Relaxed structures: amorphous SiO2/HfO2 with an oxide layer of 50% Li and 50% Te

Each slab has the added oxide between SiO2 below and HfO2 above. Learned potentials melted, quenched and relaxed it. DFT then relaxed only its middle, for up to 12 steps.

A slab (Hf24Li4O106Si24Te4), relaxed in r2SCAN:
162
Lattice="10.5 0 0 0 10.5 0 0 0 29" pbc="T T F"
O 7.79 6.24 5.377
O 4.939 6.402 5.429
O 10.41 6.859 5.367
O 6.233 4.165 5.602
O 9.533 4.225 5.708
O 0.733 9.463 5.739
O 2.525 7.428 5.752
O 2.498 0.951 5.917
Si 6.339 5.727 5.933
O 10.414 1.648 6.024
O 7.831 2.153 5.999
Si 9.263 5.832 5.96
Si 0.988 7.881 6.088
O 5.089 1.95 6.161
Si 1.001 0.464 6.365
Si 9.294 2.764 6.433
Si 6.422 2.822 6.47
Si 3.802 6.824 6.544
Si 3.625 1.691 6.829
O 2.949 3.075 7.316
O 6.349 5.993 7.539
O 4.55 7.909 7.509
O 3.467 5.588 7.578
O 9.305 6.053 7.584
O 0.857 7.606 7.69
O 1.061 4.887 7.927
O 0.977 0.293 7.971
O 7.126 8.416 8.014
O 3.947 0.714 8.062
O 9.174 3.035 8.057
O 6.599 3.22 8.057
Si 2.572 4.368 8.19
Si 5.906 7.375 8.244
Si 0.24 6.236 8.32
O 9.079 9.995 8.703
O 6.504 0.295 8.807
Si 7.905 3.385 9.034
Li 2.495 8.661 9.009
Si 7.565 9.588 9.033
Si 4.977 0.405 9.35
Si 0.029 10.44 9.287
O 3.027 4.405 9.721
O 5.876 6.911 9.744
O 4.317 9.469 9.816
O 7.512 4.714 9.924
O 0.291 6.307 9.942
O 7.821 2.128 9.969
O 0.987 9.415 10.133
O 10.129 1.021 10.38
O 3.434 7.173 10.387
O 7.478 9.061 10.591
O 5.216 1.291 10.68
Si 6.467 5.714 10.702
Si 3.477 5.549 10.817
Si 8.897 1.792 11.104
Si 4.054 8.529 11.148
O 5.003 5.158 11.233
O 9.664 3.141 11.48
Si 0.719 6.231 11.564
O 2.197 5.551 11.807
O 7.305 6.602 11.752
Si 1.203 9.273 11.833
Si 7.019 8.212 11.959
O 5.361 8.318 12.031
O 2.84 9.198 11.965
O 7.799 1.141 12.127
Si 6.126 1.444 12.088
O 0.679 7.755 12.091
O 10.239 5.398 12.501
O 0.535 10.385 12.725
O 5.666 2.792 12.836
Si 9.724 3.907 12.92
O 5.491 0.374 13.166
O 7.724 8.706 13.283
O 8.239 3.896 13.474
O 0.202 3.002 13.844
Hf 10.474 1.04 14.46
Te 4.889 1.711 14.474
O 9.457 9.792 15.073
O 3.993 10.427 15.249
O 2.038 5.565 15.34
Te 8.049 8.613 15.336
O 1.557 0.892 15.427
O 6.456 1.991 15.403
Hf 7.864 3.674 15.432
Te 1.075 7.095 15.365
Li 0.717 4.107 15.647
O 6.415 4.978 15.57
Te 4.524 8.591 15.646
O 6.379 9.472 15.579
O 2.456 8.392 15.737
O 9.394 4.968 15.774
O 9.34 1.696 16.039
Hf 2.461 0.122 17.059
O 0.355 6.928 17.115
O 8.225 9.31 17.329
O 0.757 9.417 17.448
O 4.214 9.352 17.391
O 7.803 3.93 17.517
O 4.335 4.215 17.531
Hf 5.987 5.298 17.452
O 4.997 7.042 17.472
Hf 9.747 0.294 17.596
O 0.702 4.227 17.597
O 3.637 1.476 17.799
Hf 9.488 5.385 17.797
Li 2.563 5.114 17.908
O 7.65 6.546 17.904
Li 5.968 10.43 18.049
O 1.059 1.275 18.056
O 6.119 1.643 18.868
Hf 4.37 2.863 18.948
O 2.54 6.873 18.903
O 9.262 1.637 18.96
Hf 0.889 8.049 18.979
Hf 0.694 2.934 19.051
Hf 4.135 8.085 19.051
Hf 8.026 8.149 19.058
Hf 7.654 2.786 19.154
O 9.724 6.894 19.274
O 2.539 3.729 19.538
O 9.496 4.149 19.54
O 6.086 4.259 19.501
O 6.117 8.978 19.456
O 2.603 9.406 19.47
O 9.6 9.464 19.498
O 0.823 2.921 21.17
O 4.321 2.92 21.17
O 7.822 2.92 21.171
O 0.82 8.17 21.171
O 4.322 8.17 21.173
O 7.822 8.17 21.173
O 0.823 0.196 21.366
O 4.324 0.195 21.366
O 7.822 0.194 21.37
O 0.825 5.446 21.363
O 4.322 5.445 21.366
O 7.823 5.444 21.369
Hf 2.573 4.331 21.655
Hf 6.071 4.332 21.655
Hf 9.574 4.332 21.654
Hf 2.572 9.582 21.655
Hf 6.072 9.581 21.66
Hf 9.573 9.581 21.657
Hf 0.824 1.668 22.753
Hf 4.323 1.666 22.753
Hf 7.822 1.667 22.755
Hf 0.824 6.915 22.753
Hf 4.322 6.916 22.756
Hf 7.823 6.916 22.756
O 2.572 2.959 23.126
O 6.069 2.958 23.125
O 9.573 2.958 23.124
O 2.569 8.209 23.125
O 6.072 8.209 23.131
O 9.573 8.206 23.128
O 2.574 0.519 23.18
O 6.072 0.519 23.184
O 9.573 0.519 23.18
O 2.573 5.768 23.182
O 6.071 5.769 23.18
O 9.576 5.766 23.179

A slab (Hf24Li4O106Si24Te4), relaxed in r2SCAN:
162
Lattice="10.5 0 0 0 10.5 0 0 0 29" pbc="T T F"
O 7.074 5.351 5.407
O 8.519 3.264 5.478
O 4.987 6.878 5.567
O 9.658 9.838 5.599
O 0.181 1.954 5.747
O 5.812 2.971 5.845
O 0.359 4.674 5.759
O 2.232 6.563 5.837
O 10.15 7.222 5.77
O 7.643 7.976 5.848
O 3.707 4.437 5.882
Si 7.146 3.866 6.076
Si 6.57 6.749 6.058
Si 9.993 3.36 6.17
Si 3.713 6.039 6.23
Si 0.732 6.16 6.339
Si 9.18 8.419 6.274
Si 0.029 0.477 6.398
O 3.584 1.677 6.49
Si 4.358 3.107 6.579
O 1.559 10.446 6.607
Si 2.772 0.63 7.449
O 6.54 6.491 7.646
O 7.267 3.893 7.7
O 9.779 0.637 7.843
O 9.819 3.483 7.781
O 3.912 6.239 7.834
O 9.44 8.628 7.893
O 0.684 6.24 7.969
O 4.418 3.445 8.149
O 3.672 9.899 8.05
O 2.139 1.494 8.677
Si 8.556 4.02 8.655
Si 5.299 6.483 8.658
Si 9.726 9.904 8.919
O 8.817 5.601 8.978
Si 10.25 6.233 9.346
O 5.135 7.979 9.321
Si 4.482 9.466 9.411
O 0.753 9.652 9.482
Si 4.276 3.9 9.671
O 5.758 10.469 9.742
O 5.137 5.309 9.794
O 8.417 9.812 9.807
O 2.638 3.751 9.903
Si 1.883 2.283 10.085
O 8.502 3.385 10.108
O 0.26 2.1 10.404
O 0.551 5.271 10.394
O 9.836 7.518 10.363
O 3.268 9.559 10.529
O 2.055 7.346 10.61
Si 1.752 8.961 10.597
Si 7.157 10.451 10.596
O 4.95 2.834 10.69
Si 9.235 2.288 11.023
O 7.946 1.262 11.109
O 2.678 1.716 11.414
Si 1.487 6.045 11.486
O 6.819 9.491 11.842
Si 10.147 7.955 11.928
O 0.778 9.164 11.921
Si 4.201 2.143 11.975
O 2.43 5.285 12.462
O 4.993 0.891 12.606
O 9.501 2.526 12.587
O 0.397 6.694 12.588
O 8.918 8.364 12.877
O 4.075 3.199 13.169
Si 7.455 8.941 13.196
Li 2.378 3.721 13.319
O 6.424 7.753 13.665
O 7.085 2.307 13.995
Si 8.648 2.712 13.958
O 8.796 4.34 14.111
Li 1.416 5.742 14.181
Te 4.668 7.912 14.366
O 7.482 10.051 14.384
Hf 5.683 0.983 14.494
O 4.609 9.717 14.751
O 9.342 1.86 15.157
Te 4.491 3.997 15.18
O 2.692 4.403 15.185
O 10.292 6.309 15.318
O 4.409 2.103 15.526
O 7.378 6.106 15.674
Te 1.796 0.053 15.943
Te 8.924 5.078 15.875
O 0.04 9.834 16.027
O 5.093 7.399 16.088
Hf 8.467 0.315 16.152
O 2.249 8.755 16.278
O 6.6 0.782 16.704
Hf 0.342 7.649 16.792
O 5.073 4.223 17.093
O 8.506 8.926 17.059
Hf 6.963 7.47 17.235
Li 3.451 7.595 17.214
O 1.784 6.452 17.316
O 9.021 6.434 17.477
O 2.005 0.732 17.677
O 9.173 0.815 17.986
O 5.89 9.074 18.137
O 2.277 3.833 18.412
O 5.911 6.438 18.537
Hf 5.796 0.744 18.778
O 0.093 7.979 18.758
Hf 5.606 4.127 18.929
O 4.412 2.229 19.043
O 7.016 2.532 18.99
Hf 9.189 9.447 19.047
Hf 2.259 5.696 19.105
Hf 2.182 2.117 19.192
O 3.373 7.562 19.168
O 0.246 2.598 19.514
Hf 9.094 6.231 19.46
O 7.916 7.882 19.465
Hf 8.924 1.977 19.574
Li 1.952 8.993 19.609
Hf 5.19 8.04 19.692
O 7.631 4.932 19.822
O 7.576 0.112 19.864
O 4.051 4.998 19.91
O 0.411 5.399 19.867
O 4.327 10.082 19.857
O 0.296 10.313 19.928
O 2.214 1.243 21.491
O 5.72 1.239 21.491
O 9.217 1.242 21.494
O 2.214 6.494 21.493
O 5.719 6.49 21.488
O 9.22 6.491 21.488
O 2.218 3.964 21.688
O 5.718 3.962 21.681
O 9.218 3.963 21.69
O 2.217 9.215 21.69
O 5.718 9.211 21.684
O 9.217 9.214 21.685
Hf 0.468 5.079 21.977
Hf 3.968 5.078 21.972
Hf 7.468 5.077 21.971
Hf 0.466 10.329 21.977
Hf 3.968 10.327 21.973
Hf 7.468 10.329 21.975
Hf 2.217 2.491 23.077
Hf 5.717 2.492 23.074
Hf 9.217 2.491 23.081
Hf 2.216 7.742 23.078
Hf 5.718 7.74 23.074
Hf 9.217 7.74 23.074
O 3.967 1.195 23.446
O 3.969 6.444 23.447
O 7.469 6.446 23.444
O 0.467 1.197 23.452
O 7.468 1.196 23.45
O 0.468 3.639 23.504
O 3.968 3.637 23.499
O 7.464 3.639 23.501
O 0.465 6.446 23.451
O 0.464 8.889 23.502
O 3.968 8.886 23.501
O 7.466 8.888 23.501

A slab (Hf24Li4O106Si24Te4), relaxed in r2SCAN:
162
Lattice="10.5 0 0 0 10.5 0 0 0 29" pbc="T T F"
O 1.726 0.815 5.387
O 8.563 4.352 5.44
O 8.873 7.211 5.52
O 9.904 9.843 5.508
O 4.494 1.259 5.585
O 7.326 1.817 5.711
O 9.898 2.016 5.745
O 2.766 3.223 5.768
Si 0.227 0.651 6.049
O 5.592 3.574 5.992
O 6.58 5.995 6.049
Si 2.967 1.622 6.079
Si 8.563 2.838 6.126
Si 8.208 5.837 6.096
Si 5.797 2.002 6.253
O 1.761 5.754 6.272
Si 9.53 8.482 6.335
Si 2.728 4.519 6.721
Si 5.654 4.928 6.857
O 0.451 7.987 6.889
O 4.114 5.325 6.983
Si 1.43 6.865 7.424
O 8.553 8.902 7.549
O 0.432 0.506 7.665
O 2.876 1.287 7.673
O 8.455 3.114 7.74
O 8.64 5.703 7.667
O 5.712 1.647 7.824
O 2.188 3.916 8.137
O 2.737 7.598 8.054
O 6.353 4.644 8.304
Si 7.969 4.474 8.514
Si 1.719 0.686 8.648
O 0.811 6.047 8.676
Si 8.082 9.222 9.046
O 6.681 10.021 8.967
Si 5.961 0.939 9.227
Si 1.659 4.837 9.341
O 2.186 9.789 9.304
Si 2.804 8.324 9.506
O 1.333 1.585 9.94
O 7.899 7.84 9.886
O 9.114 10.157 9.916
O 4.345 8.277 10.027
O 4.596 0.697 10.083
O 6.876 1.922 10.134
O 8.36 4.507 10.055
O 2.946 5.319 10.224
O 0.618 4.151 10.334
O 1.955 7.614 10.736
Si 2.633 6.313 11.493
Si 7.747 7.741 11.51
Si 9.238 10.29 11.541
Si 1.346 1.394 11.555
Si 4.71 8.22 11.628
Si 4.333 0.629 11.693
Si 8.22 4.688 11.654
Si 7.003 1.948 11.755
O 0.289 0.18 11.943
Si 0.605 4.234 11.945
O 6.279 8.249 11.909
O 2.874 1.216 12.034
O 7.743 6.195 11.97
O 8.249 0.955 12.111
O 8.848 8.803 12.119
O 7.274 3.485 12.209
O 3.965 6.888 12.218
O 4.195 9.618 12.249
O 5.596 1.404 12.376
O 0.908 2.712 12.393
O 9.625 4.572 12.428
O 1.636 5.417 12.432
Li 0.474 9.348 13.857
O 4.124 3.826 14.534
O 2.044 8.827 14.537
O 8.826 7.02 14.731
O 9.629 10.139 14.867
Li 7.318 6.028 14.997
Te 2.394 3.639 15.249
Te 3.281 10.025 15.194
O 4.794 8.987 15.436
Te 9.412 1.296 15.728
O 0.726 1.652 16.08
Li 6.207 10.344 16.057
O 6.485 1.839 16.157
Hf 5.367 3.391 16.224
O 6.489 4.992 16.178
Te 9.198 8.098 16.156
O 2.38 5.189 16.26
O 7.526 8.96 16.298
Li 4.467 7.379 16.521
O 3.207 2.631 16.656
O 2.799 10.087 17.019
O 8.777 0.741 17.417
O 8.428 6.969 17.706
O 5.778 7.053 17.943
O 3.125 7.194 17.853
O 8.355 3.553 18.033
O 6.057 10.429 18.037
Hf 1.736 1.678 18.072
O 0.877 3.607 18.132
O 0.617 7.133 18.098
O 5.769 3.497 18.164
O 0.667 10.429 18.18
Hf 7.035 5.2 18.311
Hf 1.889 5.48 18.31
Hf 6.978 8.628 18.314
Hf 7.101 1.885 18.365
Hf 1.942 8.765 18.442
O 3.298 1.249 19.097
O 8.661 8.917 19.395
Hf 9.805 3.582 19.551
O 3.303 5.346 19.59
Hf 4.484 6.926 19.609
Hf 9.758 7.043 19.616
Hf 4.721 0.066 19.671
Hf 9.821 0.123 19.652
O 8.63 5.36 19.69
O 3.426 8.878 19.729
O 8.643 1.76 19.77
O 0.664 1.81 19.943
O 6.038 1.563 20.047
O 0.599 5.374 20
O 6.031 5.593 19.997
O 5.945 8.739 20.054
O 0.639 8.764 20.093
O 4.758 0.057 21.712
O 10.009 0.056 21.707
O 4.761 3.556 21.712
O 10.012 3.556 21.706
O 4.759 7.059 21.712
O 10.01 7.058 21.707
O 2.037 0.058 21.906
O 7.286 0.058 21.909
O 2.04 3.557 21.905
O 7.289 3.558 21.909
O 2.038 7.057 21.906
O 7.287 7.06 21.91
Hf 0.926 1.808 22.19
Hf 6.176 1.808 22.197
Hf 0.927 5.306 22.19
Hf 6.177 5.308 22.196
Hf 0.925 8.807 22.19
Hf 6.173 8.809 22.199
Hf 3.509 0.057 23.297
Hf 8.762 0.057 23.293
Hf 3.512 3.556 23.296
Hf 8.764 3.557 23.294
Hf 3.51 7.056 23.296
Hf 8.763 7.058 23.293
O 2.365 1.808 23.719
O 4.806 1.807 23.669
O 7.617 1.808 23.722
O 10.057 1.808 23.661
O 2.366 5.307 23.72
O 4.807 5.307 23.666
O 7.619 5.31 23.721
O 10.058 5.305 23.661
O 2.365 8.807 23.718
O 4.806 8.807 23.671
O 7.618 8.809 23.722
O 10.058 8.808 23.664

A slab (Hf24Li4O106Si24Te4), relaxed in r2SCAN:
162
Lattice="10.5 0 0 0 10.5 0 0 0 29" pbc="T T F"
O 9.453 1.031 5.42
O 2.692 1.472 5.432
O 0.976 9.902 5.412
O 9.105 8.671 5.619
O 3.424 9.337 5.605
O 3.265 4.152 5.655
O 4.354 6.725 5.678
O 8.498 3.562 5.801
Si 9.963 10.041 5.931
Si 2.359 10.477 6.027
O 0.69 3.065 6.05
O 5.934 4.643 6.09
O 8.193 6.123 6.145
Si 9.647 2.476 6.215
Si 2.338 2.895 6.182
Si 4.397 5.188 6.293
Si 4.208 8.184 6.425
Si 7.524 4.675 6.53
O 5.645 8.907 6.703
Si 8.807 7.499 6.752
O 10.143 7.243 7.615
O 9.979 10.101 7.553
O 2.252 0.192 7.659
O 2.799 2.696 7.739
O 9.347 2.107 7.778
O 3.351 7.867 7.778
O 7.481 0.161 7.905
O 3.961 5.355 7.861
O 7.769 8.031 7.859
Si 6.704 9.219 7.888
O 7.533 4.379 8.116
Si 9.003 0.622 8.335
Si 2.952 1.328 8.604
Si 3.072 6.487 8.613
O 1.5 6.109 8.747
O 4.458 0.77 8.867
Si 0.292 7.121 9.076
O 6.013 9.242 9.35
Si 7.654 4.164 9.72
O 9.641 0.589 9.848
O 1.897 1.347 9.875
O 1.004 8.362 9.884
O 3.78 6.798 9.98
O 9.235 3.927 10.064
O 9.67 6.59 10.113
Si 4.945 10.21 10.072
O 6.79 2.856 10.184
O 6.939 5.385 10.56
Si 0.509 0.995 10.69
O 4.218 3.369 10.741
O 1.536 4.246 10.716
O 4.109 9.213 11.02
Si 10.486 3.882 11.131
O 5.401 0.862 11.172
Si 5.552 2.512 11.185
Si 3.846 7.326 11.476
Si 1.135 8.634 11.493
O 0.067 2.304 11.57
Si 2.961 4.126 11.564
Si 9.558 6.579 11.747
O 0.905 10.237 11.686
Si 6.669 6.177 11.969
O 5.412 7.225 12.013
O 3.42 5.618 12.075
O 10.032 5.069 12.2
O 8.067 6.965 12.238
O 2.474 7.983 12.209
O 10.48 7.797 12.281
Li 4.572 10.281 12.681
O 5.878 2.732 12.756
O 2.656 3.088 12.751
O 6.46 5.193 13.216
Li 4.031 5.704 13.842
Si 6.019 3.832 13.985
O 4.009 0.477 14.307
Hf 3.336 2.346 14.45
O 4.505 4.066 14.525
Li 2.363 8.124 14.539
O 6.979 3.332 15.134
O 3.473 6.82 15.097
O 9.433 9.27 15.202
O 1.665 1.986 15.332
Te 0.292 0.238 15.375
O 6.304 10.143 15.564
O 1.665 9.492 15.713
O 7.393 6.772 15.799
Hf 7.678 8.695 15.796
O 4.658 2.088 16.183
Te 4.655 0.173 16.327
Te 8.678 3.117 16.437
Li 1.618 2.958 16.922
Hf 3.671 6.261 16.893
O 10.493 0.191 17.247
O 7.575 1.784 17.299
O 2.381 4.718 17.415
O 5.3 4.975 17.384
O 10.314 2.858 17.454
O 5.163 7.578 17.54
O 7.718 4.298 17.568
O 2.155 7.489 17.573
Hf 6.948 6.251 17.69
O 7.657 8.533 17.695
O 2.387 0.984 17.78
Hf 5.734 3.039 17.857
Hf 1.706 9.43 17.984
Te 0.242 6.463 18.081
O 5.31 0.889 18.237
O 0.012 8.285 18.596
O 8.886 6.452 18.754
Hf 0.044 1.45 19.031
O 4 3.011 19.022
O 3.594 9.511 19.04
Hf 7.482 1.049 19.362
Hf 3.348 1.078 19.44
Hf 2.711 4.509 19.38
O 3.796 6.212 19.426
O 9.121 10.286 19.422
Hf 4.771 7.918 19.487
Hf 8.447 8.425 19.508
O 8.993 2.327 19.612
O 1.038 5.896 19.684
O 6.549 6.858 19.694
O 1.514 2.734 19.824
O 6.412 2.738 19.755
O 1.312 10.331 19.789
O 6.588 9.646 19.911
O 2.607 1.099 21.492
O 7.858 1.099 21.493
O 2.607 4.593 21.49
O 7.856 4.595 21.494
O 2.606 8.098 21.487
O 7.855 8.097 21.492
O 0.079 1.102 21.688
O 5.329 1.094 21.681
O 0.077 4.597 21.686
O 5.329 4.591 21.686
O 0.078 8.098 21.688
O 5.327 8.093 21.684
Hf 1.197 2.85 21.976
Hf 6.447 2.844 21.974
Hf 1.192 6.347 21.971
Hf 6.443 6.343 21.975
Hf 1.194 9.849 21.974
Hf 6.444 9.845 21.974
Hf 3.861 1.093 23.075
Hf 9.11 1.099 23.079
Hf 3.858 4.591 23.075
Hf 9.109 4.596 23.078
Hf 3.856 8.092 23.073
Hf 9.106 8.096 23.078
O 2.562 6.348 23.443
O 7.811 6.35 23.45
O 2.563 9.844 23.447
O 7.813 9.847 23.45
O 2.566 2.848 23.451
O 5.008 2.84 23.5
O 7.815 2.847 23.451
O 10.258 2.85 23.504
O 5.003 6.341 23.499
O 10.254 6.346 23.5
O 5.005 9.843 23.497
O 10.255 9.849 23.499

A slab (Hf24Li4O106Si24Te4), relaxed in r2SCAN:
162
Lattice="10.5 0 0 0 10.5 0 0 0 29" pbc="T T F"
O 9.097 1.572 5.336
O 8.231 4.339 5.425
O 7.171 6.848 5.426
O 8.261 9.441 5.482
O 0.413 10.182 5.726
Si 9.341 0.075 5.987
Si 8.939 3.014 6.128
O 5.529 4.785 6.097
Si 7.1 5.345 6.107
Si 7.196 8.347 6.114
O 5.653 8.899 6.132
O 3.192 10.084 6.077
O 5.599 0.946 6.31
O 2.897 3.779 6.549
O 10.487 3.394 6.639
Si 4.717 10.113 6.697
Si 1.708 10.411 6.709
O 1.726 1.472 7.148
O 7.702 2.66 7.152
Si 1.526 3.075 7.213
Si 4.393 4.19 7.155
Si 6.295 1.896 7.449
O 9.164 0.213 7.605
O 7.702 8.119 7.644
O 7.541 5.536 7.666
O 5.116 2.912 7.851
O 1.435 9.415 7.965
O 2.891 7.249 8.094
O 4.487 10.1 8.306
O 4.138 5.215 8.388
O 6.744 0.899 8.64
Li 2.188 5.483 8.57
Si 7.386 6.855 8.61
O 1.603 3.578 8.746
Si 8.28 0.438 8.925
Si 2 8.196 8.899
O 5.848 6.997 9.109
Si 4.995 5.761 9.63
O 9.178 1.487 9.826
O 0.985 7.198 9.813
Si 4.024 10.463 9.804
Li 1.902 2.319 9.922
O 8.193 6.443 9.952
O 7.91 9.75 10.002
O 3.236 1.238 10.119
O 6.083 4.762 10.263
O 2.805 9.118 10.261
O 8.277 3.774 10.478
Si 7.569 5.174 10.793
O 4.056 6.15 10.843
O 5.281 10.157 10.777
Si 8.546 2.314 11.082
Si 6.847 10.265 11.14
Si 0.779 6.693 11.373
O 7.31 1.306 11.574
O 10.114 5.672 11.741
Si 2.403 8.917 11.911
O 1.985 5.834 12.109
O 0.946 8.203 12.083
O 7.433 5.591 12.349
Si 3.53 6.269 12.346
O 9.431 2.702 12.385
O 6.947 9.273 12.393
O 3.507 7.921 12.562
O 2.403 10.341 12.669
Hf 10.206 4.337 13.369
O 0.226 0.973 13.634
O 4.228 5.499 13.57
Si 7.693 6.013 13.89
Si 7.443 9.048 13.903
Si 1.637 0.311 14.036
O 8.991 9.478 14.051
O 7.145 7.498 14.241
O 9.253 5.849 14.281
O 1.292 3.948 14.35
Te 9.032 1.093 14.458
Te 5.031 0.746 14.612
Li 10.471 8.167 14.746
O 6.931 4.902 14.783
O 6.622 10.133 14.855
O 2.428 1.368 14.977
O 5.749 2.428 14.961
O 1.484 9.54 15.029
O 9.298 3.073 15.095
Hf 4.972 4.572 15.302
O 1.492 6.74 15.294
Te 3.1 7.585 15.431
O 4.345 0.056 16.204
O 9.605 0.539 16.181
Hf 1.722 3.344 16.204
O 4.341 6.3 16.256
O 3.658 3.516 16.398
Hf 8.015 3.913 16.582
O 9.212 8.369 16.575
Hf 2.334 -0.001 16.791
O 6.084 4.385 17.059
O 8.765 5.593 17.177
O 2.914 8.366 17.157
Si 9.57 9.835 17.312
O 1.399 1.729 17.417
O 1.272 4.651 17.58
Te 10.013 6.898 17.66
O 0.63 9.517 17.724
O 6.158 8.507 17.849
O 8.307 2.654 17.98
O 5.725 1.597 18.061
Li 5.06 10.282 18.272
Hf 4.858 7.086 18.402
Hf 4.917 3.389 18.462
O 8.539 10.236 18.491
O 2.988 0.052 18.685
O 3.943 5.286 18.825
O 9.058 7.503 19.122
Hf 7.233 1.565 19.341
O 3.206 2.954 19.359
Hf 2.063 4.87 19.442
Hf 1.745 1.601 19.517
O 3.786 8.137 19.547
Hf 7.329 8.579 19.455
Hf 1.968 8.729 19.48
O 1.221 6.795 19.697
O 6.181 6.94 19.895
O 6.191 3.236 19.952
O 0.773 3.327 19.974
O 6.325 10.31 19.966
O 0.851 10.359 20.082
O 2.119 1.581 21.615
O 7.371 1.588 21.622
O 2.121 5.085 21.616
O 7.371 5.079 21.622
O 2.12 8.583 21.62
O 7.37 8.583 21.621
O 4.843 1.584 21.811
O 10.092 1.582 21.81
O 4.843 5.082 21.814
O 10.093 5.084 21.813
O 4.844 8.582 21.815
O 10.092 8.583 21.814
Hf 0.707 3.333 22.097
Hf 5.96 3.333 22.107
Hf 0.708 6.834 22.102
Hf 5.957 6.832 22.104
Hf 0.708 10.333 22.101
Hf 5.958 10.334 22.102
Hf 3.371 1.581 23.2
Hf 8.623 1.583 23.205
Hf 3.371 5.081 23.203
Hf 8.623 5.082 23.206
Hf 3.372 8.581 23.204
Hf 8.622 8.582 23.205
O 2.077 3.334 23.57
O 4.519 3.33 23.629
O 7.328 3.336 23.584
O 9.771 3.332 23.626
O 2.077 6.833 23.578
O 4.519 6.831 23.629
O 7.328 6.834 23.577
O 9.77 6.833 23.628
O 2.077 10.337 23.575
O 4.518 10.332 23.626
O 7.328 10.336 23.575
O 9.77 10.333 23.628

A slab (Hf24Li4O106Si24Te4), relaxed in r2SCAN:
162
Lattice="10.5 0 0 0 10.5 0 0 0 29" pbc="T T F"
O 8.393 4.509 5.229
O 8.244 7.063 5.219
O 7.973 9.884 5.303
O 0.347 5.81 5.44
O 7.394 2.097 5.571
O 5.726 4.216 5.704
O 3.001 4.612 5.733
Si 9.213 5.822 5.755
O 9.852 1.128 5.907
Si 7.237 3.66 6.007
Si 8.248 0.815 6.079
Si 8.273 8.459 6.06
O 0.649 3.451 6.15
Si 1.443 4.853 6.243
O 4.195 2.248 6.34
Si 4.308 3.884 6.427
O 9.821 8.393 6.497
Si 0.405 1.994 6.787
O 1.873 1.411 7.038
O 1.326 9.439 7.307
Si 3.43 1.327 7.428
O 9.158 5.789 7.382
O 7.431 8.527 7.476
O 3.8 10.243 7.532
O 7.784 0.582 7.633
O 7.485 3.846 7.62
O 1.698 5.361 7.774
Si 0.031 8.687 7.9
O 4.382 4.26 8.031
O 3.086 7.684 8.094
O 10.147 2.132 8.183
Si 2.68 9.255 8.155
Si 8.338 4.94 8.478
Si 7.905 9.722 8.514
Si 1.965 6.646 8.713
O 0.535 7.417 8.77
O 9.495 9.501 8.844
O 3.798 1.893 8.9
O 7.301 5.93 9.289
Si 4.483 3.283 9.351
O 9.362 4.225 9.458
O 2.281 9.829 9.621
Si 10.06 2.676 9.749
O 6.007 3.032 9.897
O 7.154 9.631 9.95
O 2.394 6.21 10.196
O 0.12 1.042 10.329
O 0.931 3.349 10.419
O 3.553 3.714 10.591
Si 1.489 0.255 10.696
O 8.576 2.336 10.692
O 4.961 6.048 10.707
Si 6.569 5.99 10.723
Si 7.141 3.057 11.068
O 2.535 1.353 11.268
Si 2.264 2.959 11.259
Si 3.505 6.441 11.358
Si 7.282 8.98 11.43
O 7.144 4.66 11.53
O 6.907 7.412 11.486
Li 9.388 0.846 11.653
O 3.368 7.977 11.877
O 1.084 9.741 11.875
O 8.77 9.044 12.079
O 6.641 2.151 12.341
O 6.343 9.974 12.41
O 3.23 5.552 12.685
Li 4.449 9.281 12.743
O 2.175 3.394 12.795
O 1.052 6.553 13.232
Hf 1.726 8.456 13.165
Si 6.9 0.848 13.252
O 0.106 4.365 13.3
O 8.533 0.592 13.447
Si 1.806 4.909 13.386
Te 9.403 5.752 13.533
Si 8.972 9.477 13.671
O 10.438 9.079 14.17
O 8.146 4.517 14.323
O 3.235 9.106 14.275
Te 5.634 5.469 14.568
O 7.829 8.881 14.635
O 6.204 0.987 14.69
O 2.053 4.826 15.017
O 5.101 3.782 15.274
O 4.24 6.481 15.329
O 9.782 6.283 15.387
O 6.768 6.152 15.901
Li 10.339 8.284 15.93
Hf 3.653 8.279 16.039
Hf 5.844 2.09 16.349
Hf 8.368 4.889 16.4
O 1.722 7.539 16.355
Li 3.639 4.385 16.485
Hf 1.056 5.595 16.513
Hf 7.331 9.308 16.563
O 5.276 9.066 16.845
O 10.183 4.105 16.908
O 7.111 3.474 17.056
O 2.419 9.79 17.086
O 4.217 1.458 17.207
O 9.157 9.001 17.173
O 7.095 0.689 17.375
O 2.28 4.946 17.888
O 4.822 4.423 18.076
O 3.719 7.34 18.1
O 7.098 8.076 18.173
O 8.201 5.544 18.301
O 0.113 7.045 18.291
Te 2.866 0.633 18.372
Hf 1.767 8.157 18.482
O 8.841 2.623 18.969
Hf 6.596 4.485 18.953
Te 10.177 3.922 19.128
Hf 8.949 8.031 19.062
Hf 5.33 8.4 19.068
O 3.832 9.813 19.228
Hf 3.646 5.502 19.281
Hf 7.677 0.933 19.379
O 1.217 9.813 19.463
O 0.995 2.738 19.749
O 6.279 2.664 19.652
O 5.575 6.316 19.665
O 8.979 9.975 19.723
O 2.229 6.833 19.984
O 6.309 9.888 20.003
O 7.843 7.245 20.709
O 10.188 8.055 20.895
O 9.641 4.158 21.115
O 4.483 4.575 21.265
Hf 0.408 10.105 21.339
O 4.501 1.195 21.424
O 7.114 1.193 21.374
O 9.821 1.298 21.402
O 7.011 4.64 21.383
O 4.551 8.045 21.389
O 1.729 4.668 21.607
Hf 1.06 6.664 21.59
Hf 5.991 2.922 21.76
Hf 6.097 6.455 21.79
O 1.801 1.009 21.932
Hf 0.659 2.866 21.867
O 1.823 8.612 22.137
Hf 5.898 10.134 22.103
Hf 8.672 7.876 22.462
O 6.696 8.403 22.592
Hf 8.583 4.568 22.785
O 9.976 6.301 22.798
Hf 8.451 1.255 22.938
Hf 3.277 4.671 22.91
O 9.411 9.776 22.901
Hf 3.517 8.017 23.047
Hf 3.376 1.391 23.071
O 4.624 2.992 23.3
O 7.345 3.007 23.268
O 7.546 6.242 23.288
O 4.702 6.283 23.309
O 9.82 2.925 23.42
O 2.248 6.426 23.351
O 2.146 3.001 23.472
O 4.078 9.972 23.495
O 6.835 0.312 23.678
